Relaxed structures: Fm-3m Ir(111) on C2/m TaSb2(10-1)

11 cells of Ir(111) on 2 of TaSb2(10-1), with [2-31] along [010]; the film is strained by +3.4% and −4.9% in the plane and +0.4% along its normal. The learned potential PET-MAD placed the film on the substrate, for up to three pairs of terminations. DFT then relaxed up to 6 Å on each side of the interface, with the rest of the substrate held and the rest of the film rigid, and the same atoms of each slab alone.

The interface (Ir66Sb24Ta12), relaxed in r2SCAN+rVV10:
102
Lattice="7.3437 0 0 0 9.3698 0 0 0 38.4" pbc="T T F"
Sb 1.836 2.496 7.181
Sb 5.508 2.496 7.181
Sb 1.838 6.29 7.678
Sb 5.51 6.29 7.678
Ta 3.67 4.343 8.609
Ta 7.342 4.343 8.609
Ta 0 1.392 9.161
Ta 3.672 1.392 9.161
Sb 1.84 8.525 9.459
Sb 5.512 8.525 9.459
Sb 1.835 3.136 10.48
Sb 5.507 3.136 10.48
Sb 3.671 5.812 11.048
Sb 7.343 5.812 11.048
Sb 0.001 0.313 11.779
Sb 3.673 0.313 11.779
Ta 1.836 7.598 12.368
Ta 5.508 7.598 12.368
Ta 1.843 4.616 12.966
Ta 5.518 4.61 12.963
Sb 0.007 2.517 13.502
Sb 3.682 2.526 13.495
Sb 3.683 6.393 14.282
Sb 7.326 6.412 14.34
Sb 1.861 8.938 15.078
Sb 5.528 8.969 15.08
Sb 1.885 3.714 15.746
Sb 5.522 3.671 15.752
Ta 3.666 1.447 16.064
Ta 0.118 1.499 16.065
Ta 7.174 7.931 17.416
Sb 1.902 6.043 17.646
Sb 5.279 5.75 17.944
Ta 3.762 8.334 17.905
Sb 5.633 1.306 17.981
Sb 1.973 1.429 18.191
Ir 1.322 7.959 19.608
Ir 5.954 8.717 19.702
Ir 3.336 0.228 20.229
Ir 4.646 4.505 20.238
Ir 1.966 5.383 20.194
Ir 6.718 6.239 20.216
Ir 3.986 7.071 20.213
Ir 0.585 1.063 20.34
Ir 2.629 2.854 20.279
Ir 7.335 3.656 20.293
Ir 5.324 1.976 20.366
Ir 4.836 0.495 22.447
Ir 6.193 4.768 22.407
Ir 3.504 5.622 22.446
Ir 0.87 6.486 22.418
Ir 5.551 7.332 22.382
Ir 2.864 8.168 22.44
Ir 2.173 1.35 22.462
Ir 6.878 2.202 22.488
Ir 4.179 3.071 22.463
Ir 1.517 3.916 22.451
Ir 0.191 9.01 22.467
Ir 0.387 5.019 24.637
Ir 5.076 5.859 24.629
Ir 2.397 6.72 24.646
Ir 7.069 7.563 24.647
Ir 4.424 8.406 24.639
Ir 1.732 9.262 24.645
Ir 6.4 0.75 24.652
Ir 3.727 1.604 24.661
Ir 1.056 2.461 24.676
Ir 5.728 3.313 24.667
Ir 3.055 4.165 24.665
Ir 3.278 0.151 26.869
Ir 0.608 1.002 26.869
Ir 5.281 1.854 26.869
Ir 2.61 2.706 26.869
Ir 7.284 3.558 26.869
Ir 4.613 4.41 26.869
Ir 1.943 5.261 26.869
Ir 6.616 6.113 26.869
Ir 3.946 6.965 26.869
Ir 1.275 7.817 26.869
Ir 5.948 8.669 26.869
Ir 4.83 0.398 29.07
Ir 2.159 1.25 29.07
Ir 6.833 2.102 29.07
Ir 4.162 2.954 29.07
Ir 1.492 3.806 29.07
Ir 6.165 4.657 29.07
Ir 3.494 5.509 29.07
Ir 0.824 6.361 29.07
Ir 5.497 7.213 29.07
Ir 2.827 8.065 29.07
Ir 0.157 8.916 29.07
Ir 6.375 0.64 31.24
Ir 3.705 1.492 31.24
Ir 1.034 2.344 31.24
Ir 5.708 3.196 31.24
Ir 3.037 4.048 31.24
Ir 0.367 4.899 31.24
Ir 5.04 5.751 31.24
Ir 2.37 6.603 31.24
Ir 7.043 7.455 31.24
Ir 4.372 8.307 31.24
Ir 1.702 9.158 31.24

The strained slab of Fm-3m Ir(111) alone (Ir66), relaxed in r2SCAN+rVV10:
66
Lattice="7.3437 0 0 0 9.3698 0 0 0 24" pbc="T T F"
Ir 3.315 0.243 6.518
Ir 0.645 1.094 6.519
Ir 5.318 1.946 6.518
Ir 2.648 2.798 6.518
Ir 7.321 3.65 6.518
Ir 4.65 4.502 6.518
Ir 1.98 5.353 6.518
Ir 6.653 6.205 6.518
Ir 3.983 7.057 6.518
Ir 1.312 7.909 6.518
Ir 5.986 8.761 6.518
Ir 4.861 0.476 8.686
Ir 2.19 1.328 8.686
Ir 6.864 2.18 8.686
Ir 4.193 3.032 8.686
Ir 1.523 3.884 8.686
Ir 6.196 4.735 8.686
Ir 3.526 5.587 8.686
Ir 0.855 6.439 8.686
Ir 5.528 7.291 8.686
Ir 2.858 8.143 8.686
Ir 0.187 8.995 8.686
Ir 6.417 0.734 10.902
Ir 3.746 1.586 10.902
Ir 1.076 2.438 10.902
Ir 5.749 3.289 10.902
Ir 3.079 4.141 10.902
Ir 0.408 4.993 10.902
Ir 5.082 5.845 10.902
Ir 2.411 6.697 10.902
Ir 7.084 7.549 10.902
Ir 4.414 8.4 10.902
Ir 1.744 9.252 10.902
Ir 3.287 0.122 13.12
Ir 0.616 0.974 13.12
Ir 5.289 1.826 13.12
Ir 2.619 2.678 13.12
Ir 7.292 3.53 13.12
Ir 4.622 4.381 13.12
Ir 1.951 5.233 13.12
Ir 6.625 6.085 13.12
Ir 3.954 6.937 13.12
Ir 1.284 7.789 13.12
Ir 5.957 8.64 13.12
Ir 4.838 0.37 15.32
Ir 2.168 1.222 15.32
Ir 6.841 2.074 15.32
Ir 4.171 2.926 15.32
Ir 1.5 3.777 15.32
Ir 6.174 4.629 15.32
Ir 3.503 5.481 15.32
Ir 0.833 6.333 15.32
Ir 5.506 7.185 15.32
Ir 2.836 8.037 15.32
Ir 0.165 8.888 15.32
Ir 6.384 0.612 17.49
Ir 3.713 1.464 17.49
Ir 1.043 2.316 17.49
Ir 5.716 3.168 17.49
Ir 3.046 4.019 17.49
Ir 0.375 4.871 17.49
Ir 5.049 5.723 17.49
Ir 2.378 6.575 17.49
Ir 7.052 7.427 17.49
Ir 4.381 8.278 17.49
Ir 1.711 9.13 17.49
